Relaxed structures: amorphous In34Sn34Zn32 oxide

A learned potential made each cell by melting and quenching, and DFT then relaxed it at 0 K.

A cell of the glass, with its volume free (In14O62Sn14Zn13), relaxed in r2SCAN+rVV10:
103
Lattice="10.9122 0 0 0 10.9122 0 0 0 10.9122" pbc="T T T"
O 8.964 7.309 0.128
Sn 9.567 5.413 0.445
O 1.869 3.833 1.038
O 3.65 9.348 0.958
O 0.864 9.386 1.001
Zn 3.461 0.509 1.142
O 9.713 3.442 1.075
O 5.877 7.591 1.075
In 8.212 1.612 1.254
O 2.464 6.67 1.348
In 9.62 9.021 1.292
In 5.918 9.662 1.341
Sn 0.48 2.371 1.378
O 6.109 2.59 1.378
Zn 5.65 4.495 1.514
O 7.53 5.194 1.93
O 7.796 10.398 2.04
O 10.646 6.053 2.066
O 10.313 0.862 2.231
O 2.077 1.243 2.334
Zn 3.804 7.782 2.337
O 4.866 0.212 2.446
In 1.701 5.228 2.667
O 4.83 5.843 2.759
Sn 6.609 6.81 2.816
O 8.301 7.85 2.851
In 1.16 10.247 2.96
O 8.076 2.091 3.26
O 10.478 9 3.27
In 5.896 1.758 3.413
O 0.586 3.448 3.444
Zn 8.012 4.008 3.449
O 5.604 8.588 3.539
O 3.146 4.017 3.714
Sn 10.052 7.076 3.676
O 2.712 8.873 3.783
Zn 9.63 1.228 4.108
Sn 2.217 2.3 4.141
In 7.63 9.542 4.065
Zn 4.317 10.228 4.249
O 9.224 5.256 4.369
O 6.281 3.518 4.469
O 0.976 6.29 4.465
O 3.843 1.299 4.724
In 4.788 4.925 4.658
O 6.247 0.191 4.781
O 0.97 0.806 4.859
O 6.63 6.301 4.88
Sn 10.8 4.354 5.26
O 9.181 7.836 5.316
O 8.944 10.664 5.349
O 9.903 2.574 5.548
Sn 2.249 7.685 5.515
O 3.96 6.611 5.561
Zn 5.464 7.828 5.672
O 1.556 3.361 6.048
O 6.866 8.968 6.142
O 0.691 8.807 6.222
In 8.326 6.227 6.32
Zn 6.376 3.308 6.473
O 4.418 3.626 6.509
O 3.316 9.184 6.46
Zn 3.931 1.64 6.639
Sn 7.022 0.061 6.666
Sn 0.37 1.661 6.712
Sn 9.649 9.255 6.698
O 10.253 5.3 6.898
O 7.575 1.933 7.072
In 2.853 4.718 7.233
O 1.859 6.463 7.163
O 7.553 4.617 7.251
O 5.213 0.48 7.474
O 2.22 1.12 7.586
O 10.898 10.747 7.64
Sn 1.855 9.796 7.703
O 9.213 7.636 7.929
O 8.335 10.192 7.997
O 10.259 2.361 8.316
In 0.111 6.595 8.393
Sn 8.33 3.059 8.644
Zn 6.802 5.326 9.024
O 6.387 7.132 8.98
O 0.896 8.495 9.039
O 6.348 3.446 9.114
O 2.528 3.913 9.081
In 4.8 10.744 9.333
O 2.914 9.98 9.382
In 10.036 0.536 9.532
Zn 2.234 2.02 9.461
In 7.917 8.51 9.486
O 8.684 4.812 9.658
O 3.205 7.008 9.787
O 8.347 1.65 10.127
O 0.489 5.708 10.243
O 6.33 9.849 10.228
O 3.929 1.448 10.403
Zn 5.075 6.89 10.375
O 9.221 9.873 10.446
Zn 5.197 2.904 10.473
O 0.803 1.367 10.569
Sn 2.508 5.245 10.622
Sn 2.162 8.526 10.69
O 4.547 4.861 10.858

A cell of the glass, with its volume free (In14O62Sn14Zn13), relaxed in r2SCAN+rVV10:
103
Lattice="10.8884 0 0 0 10.8884 0 0 0 10.8884" pbc="T T T"
O 9.23 4.481 0.17
Zn 0.349 4.211 0.337
O 2.66 5.214 0.476
Zn 4.395 6.015 0.457
Zn 8.814 1.6 0.599
O 8.933 8.129 0.576
O 2.641 2.112 0.824
O 6.11 8.907 0.809
O 0.484 10.387 0.968
O 10.493 2.292 1.235
O 8.241 10.722 1.183
O 5.093 0.636 1.48
Sn 7.27 7.383 1.533
O 3.21 8.152 1.565
In 1.459 6.618 1.7
O 7.293 3.653 1.839
O 5.526 6.374 2.006
O 0.296 4.955 2.114
In 9.786 9.457 2.127
In 2.028 9.703 2.255
Sn 6.447 10.28 2.333
In 9.301 4.205 2.419
In 3.728 1.912 2.562
O 8.134 5.981 2.913
O 0.535 8.298 2.861
Zn 0.451 2.034 2.981
O 7.841 8.655 3.045
O 4.321 3.874 3.087
Sn 6.143 4.667 3.102
O 1.84 0.622 3.261
O 2.66 6.102 3.371
In 4.241 7.365 3.528
O 5.194 9.174 3.593
O 7.119 0.614 3.756
O 9.858 2.876 3.912
O 2.061 2.894 4.024
O 9.912 10.151 4.157
O 4.226 1.131 4.491
O 2.553 9.187 4.49
O 6.863 3.49 4.614
O 5.826 6.06 4.587
Sn 2.91 4.608 4.664
In 8.458 7.118 4.689
Zn 6.082 1.731 5.052
Sn 0.599 9.257 5.075
Sn 2.3 1.289 5.28
In 4.404 9.926 5.341
In 8.154 10.537 5.284
Zn 10.318 3.599 5.521
O 10.503 7.535 5.479
O 1.089 4.754 5.712
O 0.68 0.311 5.903
O 4.424 3.889 5.889
O 3.224 6.393 5.852
O 7.957 8.59 6.035
Sn 6.363 4.73 6.128
O 8.266 5.486 6.089
Zn 1.228 6.664 6.063
O 6.163 10.687 6.185
O 3.503 0.347 6.823
O 2.297 2.564 6.849
O 8.793 0.912 6.895
O 6.215 2.515 7.121
O 4.176 8.595 7.247
O 1.256 8.926 7.175
O 10.243 3.439 7.408
Sn 4.199 2.643 7.508
O 5.723 5.931 7.572
Zn 8.865 8.053 7.583
In 10.598 0.35 7.83
Zn 9.132 4.976 7.798
Sn 3.766 6.509 7.81
In 1.281 4.145 7.85
In 5.936 9.637 7.967
O 1.675 6.335 8.076
Sn 2.783 9.988 8.27
Sn 7.85 1.897 8.448
O 3.461 4.42 8.446
O 9.779 6.637 8.543
O 7.725 3.966 8.696
O 7.328 8.383 8.84
O 10.006 9.323 8.771
O 1.472 0.518 8.892
Sn 0.615 7.825 9.032
O 6.979 0.154 9.094
Zn 6.407 6.755 9.161
O 4.208 2.032 9.384
O 4.46 10.175 9.49
O 9.545 1.144 9.562
O 4.51 7.06 9.666
O 2.233 8.744 9.73
O 1.265 3.312 9.804
In 8.375 9.769 10.126
Zn 5.424 0.859 10.421
Sn 3.288 3.56 10.421
O 7.181 2.122 10.498
Zn 9.42 6.374 10.555
In 0.877 1.243 10.744
Sn 7.188 4.101 10.714
O 7.26 6.152 10.758
O 0.409 6.846 10.768
Zn 4.139 8.721 10.784
O 5.177 4.241 10.873

A cell of the glass, with its volume free (In14O62Sn14Zn13), relaxed in r2SCAN+rVV10:
103
Lattice="10.9013 0 0 0 10.9013 0 0 0 10.9013" pbc="T T T"
Sn 9.411 10.881 0.163
O 8.712 1.991 0.343
O 5.936 3.584 0.376
O 2.215 8.384 0.414
Sn 1.527 10.312 0.434
O 5.279 6.311 0.606
Zn 4.736 10.219 0.734
In 6.724 1.599 1.127
O 2.586 5.273 1.102
In 9.611 6.662 1.12
O 0.127 0.513 1.339
O 10.825 3.954 1.449
Zn 4.431 4.437 1.427
O 8.265 5.114 1.631
O 3.098 10.794 1.551
O 7.992 10.871 1.669
O 5.839 9.07 1.815
O 3.519 2.781 1.88
In 2.092 7.078 2.012
O 9.319 8.503 2.057
Sn 9.166 3.356 2.281
In 1.686 3.597 2.295
Sn 5.307 7.252 2.451
O 7.295 2.888 2.646
O 5.502 0.921 2.732
O 0.25 6.597 2.769
Sn 7.63 9.344 2.875
Sn 3.538 1.143 3.055
O 5.023 5.36 3.102
O 7.125 7.314 3.215
Zn 0.057 0.467 3.34
O 3.547 7.843 3.292
O 1.216 9.609 3.458
O 1.67 1.705 3.637
O 9.869 2.046 3.692
In 10.468 8.4 3.862
O 2.138 4.583 4.117
O 9.356 10.192 4.07
In 6.247 2.197 4.226
O 9.105 4.397 4.203
In 7.602 5.773 4.526
O 3.899 10.706 4.603
O 4.118 2.393 4.818
In 0.284 5.582 4.771
Sn 2.621 9.147 4.838
O 6.912 9.711 4.756
In 4.232 4.723 4.894
O 9.491 6.92 5.005
Zn 1.622 2.813 5.235
O 6.28 4.068 5.307
O 1.393 7.514 5.311
Sn 9.456 2.802 5.565
O 7.612 1.623 5.661
O 0.209 3.859 5.918
O 6.363 6.671 5.906
Sn 8.515 10.601 5.882
O 3.773 8.214 6.275
O 2.014 10.577 6.314
Sn 3.641 1.026 6.372
In 5.848 8.667 6.379
O 10.001 1.055 6.453
O 3.254 5.335 6.594
O 9.963 9.381 6.721
Zn 9.791 7.542 6.824
Zn 6.747 3.062 6.994
O 2.15 2.214 7.075
Sn 2.279 7.033 7.163
O 8.743 3.696 7.301
O 7.308 9.89 7.326
O 0.367 6.273 7.382
O 4.771 2.631 7.465
O 4.666 10.646 7.488
Zn 3.07 3.855 7.733
Zn 6.772 5.994 7.651
In 0.389 10.64 7.698
O 8.662 6.639 8.098
O 1.657 8.727 8.218
O 6.085 7.722 8.402
Zn 3.223 9.879 8.611
O 6.957 1.977 8.715
Sn 10.094 5.286 8.718
In 6.271 10.768 8.936
O 6.009 4.855 9.033
In 8.962 2.469 9.132
O 0.612 3.886 9.128
O 2.845 6.44 9.083
Zn 1.437 2.13 9.171
Zn 7.894 8.221 9.232
O 10.386 0.983 9.265
Sn 5.184 2.879 9.491
O 2.066 0.307 9.562
O 3.221 3.385 9.642
In 4.607 7.294 9.773
Zn 0.952 7.881 9.811
O 8.747 4.398 9.905
O 4.606 9.373 9.908
O 7.982 10.04 9.916
Zn 1.902 4.978 10.201
O 0.008 6.318 10.346
O 5.328 1.017 10.527
O 10.762 9.44 10.471
Sn 7.116 5.228 10.812
O 7.909 7.051 10.765

A cell of the glass, with its volume free (In14O60Sn13Zn13), relaxed in r2SCAN+rVV10:
100
Lattice="10.8575 0 0 0 10.8575 0 0 0 10.8575" pbc="T T T"
O 10.628 0.919 0.28
Sn 1.585 1.866 0.437
O 6.484 4.491 0.362
O 9.451 6.279 0.427
Zn 0.024 9.758 0.539
O 3.585 8.518 0.758
Zn 5.491 8.505 0.787
O 9.163 3.251 1.089
O 7.017 7.265 1.123
O 9.082 9.075 1.062
O 1.945 10.719 1.05
O 3.468 2.195 1.197
Sn 4.799 3.768 1.177
In 2.223 6.581 1.276
Zn 7.265 0.8 1.647
In 8.046 5.172 1.587
O 0.94 8.299 1.663
O 3.186 4.805 1.888
O 6.507 9.907 2.06
O 5.894 2.183 2.151
O 0.951 2.569 2.246
Sn 2.556 9.308 2.403
O 0.73 5.706 2.496
Sn 7.886 8.391 2.681
Sn 9.86 2.579 2.853
O 5.647 4.638 2.924
Zn 3.808 1.615 3.009
O 8.683 0.993 3.125
O 8.756 6.524 3.129
O 3.418 7.412 3.083
O 3.679 10.621 3.307
Sn 1.745 4.203 3.36
Zn 5.092 6.336 3.435
In 10.759 7.451 3.4
O 8.232 3.827 3.471
O 6.193 7.883 3.647
O 9.453 9.137 3.761
Sn 6.439 3.065 3.918
In 5.536 10.14 4.013
O 1.554 8.818 4.17
O 2.969 2.849 4.279
O 10.763 3.713 4.282
Zn 9.279 5.159 4.601
O 5.517 1.393 4.658
O 2.155 5.517 4.917
Sn 8.956 10.734 4.963
Sn 3.002 7.422 5.1
O 7.216 9.812 5.157
O 10.779 0.803 5.257
O 10.392 6.662 5.37
O 4.679 6.303 5.474
O 4.425 8.936 5.497
Zn 6.153 7.948 5.606
O 6.216 3.78 5.806
O 8.184 1.568 5.871
In 1.008 9.875 5.892
In 2.392 2.035 6.113
O 9.233 4.453 6.467
In 0.777 5.259 6.487
O 7.414 7.009 6.559
O 1.819 7.995 6.599
O 2.577 0.098 6.651
In 6.231 1.691 6.652
In 9.904 2.457 6.682
O 9.927 9.513 6.658
In 4.436 4.726 6.826
Zn 7.468 5.018 6.806
O 0.963 3.228 6.95
In 9.375 7.516 7.08
Zn 4.089 9.799 7.199
O 4.09 2.594 7.272
O 5.84 10.685 7.566
O 2.683 5.405 7.748
O 5.991 5.269 8.149
O 0.052 6.388 8.125
O 9.801 1.276 8.412
Zn 6.456 7.123 8.437
In 1.899 7.473 8.627
Zn 10.292 10.287 8.573
O 6.342 2.253 8.714
O 3.62 8.678 8.691
O 8.387 6.744 8.885
O 8.576 9.536 9.143
Sn 4.382 1.944 9.234
O 8.864 3.816 9.26
Sn 6.783 10.545 9.34
Zn 6.899 4.048 9.404
Zn 2.378 4.431 9.424
O 2.512 1.225 9.531
O 0.848 9.29 9.521
In 10.384 5.216 9.826
O 6.326 8.562 9.811
O 4.129 3.761 10.033
In 2.951 10.025 10.109
O 4.96 0.225 10.174
Sn 9.34 2.114 10.193
O 0.819 3.457 10.186
O 1.676 6.129 10.232
Sn 8.374 7.889 10.487
O 7.733 0.945 10.647

A cell of the glass, with its volume free (In14O62Sn14Zn13), relaxed in r2SCAN+rVV10:
103
Lattice="10.8328 0 0 0 10.8328 0 0 0 10.8328" pbc="T T T"
Sn 1.456 8.385 0.243
O 0.209 10.017 0.546
In 7.497 2.002 0.606
O 5.462 6.332 0.583
O 8.12 6.122 0.809
O 0.17 4.578 0.951
In 4.33 10.824 1.123
In 4.761 4.313 1.292
O 9.147 0.85 1.426
In 6.872 7.754 1.44
O 2.647 9.58 1.405
In 10.023 6.423 1.508
O 1.079 1.618 1.664
O 8.666 8.925 1.786
O 5.855 9.523 1.799
O 3.982 2.246 1.864
Zn 10.228 2.627 1.855
O 8.536 3.503 1.955
O 2.845 4.88 1.995
O 0.955 7.501 1.984
O 6.771 1.365 2.696
In 1.186 10.437 2.662
In 2.172 3.006 2.838
Zn 2.133 6.358 2.86
Sn 8.594 10.637 3.012
O 5.873 4.11 3.153
O 4.076 10.772 3.436
O 6.476 7.253 3.525
O 9.772 6.76 3.637
Sn 7.657 2.982 3.656
In 4.887 1.993 3.788
O 0.249 3.269 3.826
In 5.625 9.266 3.788
O 10.354 9.832 3.778
O 9.073 1.512 4.2
O 1.967 8.941 4.292
Zn 5.859 5.554 4.425
O 1.593 0.876 4.463
O 7.472 9.912 4.521
O 3.263 3.461 4.609
In 10.388 5.018 4.637
O 1.37 6.197 4.638
Zn 8.087 7.25 4.621
O 8.331 4.488 4.811
Sn 0.23 8.097 4.858
O 6.416 2.481 5.203
Sn 3.123 10.314 5.218
Sn 10.726 1.744 5.309
Zn 2.887 5.224 5.455
O 4.644 8.907 5.536
O 4.301 1.104 5.707
O 9.299 8.16 5.841
O 4.621 5.948 5.865
O 7.118 6.381 6.185
Zn 2.871 2.353 6.282
In 8.261 9.84 6.504
O 10.018 0.292 6.567
O 1.064 2.75 6.574
O 10.034 5.506 6.656
Sn 8.093 4.647 6.893
Sn 5.477 7.507 6.901
O 0.81 7.975 6.94
Sn 5.808 1.831 6.994
O 9.291 2.959 6.982
O 2.36 10.622 7.061
O 2.509 5.253 7.402
O 7.502 0.81 7.467
Zn 0.688 4.316 7.551
O 6.746 8.902 7.625
O 6.456 3.722 7.672
In 0.462 10.002 7.807
O 4.093 2.618 7.851
Zn 2.214 7.098 8.048
O 3.866 8.133 7.968
O 5.13 0.19 8.112
In 4.359 4.633 8.198
In 10.02 7.023 8.252
Sn 9.164 1.557 8.429
O 9.512 9.081 8.514
O 5.574 6.259 8.738
Sn 3.454 10.089 8.707
O 8.432 5.558 8.787
O 0.138 0.958 9.006
O 0.411 5.317 9.141
O 1.746 9.156 9.242
Sn 6.465 10.113 9.366
O 8.254 0.188 9.845
Zn 4.215 2.204 9.907
O 8.828 2.839 9.926
O 2.991 0.706 10.125
Zn 9.927 4.333 10.126
Sn 6.943 5.512 10.14
Zn 4.414 7.374 10.089
O 3.58 4.072 10.19
O 4.698 9.317 10.16
O 2.538 6.851 10.278
O 7.377 8.522 10.284
O 10.375 7.589 10.499
O 5.774 0.978 10.623
Zn 1.096 0.878 10.662
Zn 1.883 5.013 10.726
Sn 9.235 9.377 10.657
O 6.285 3.734 10.756
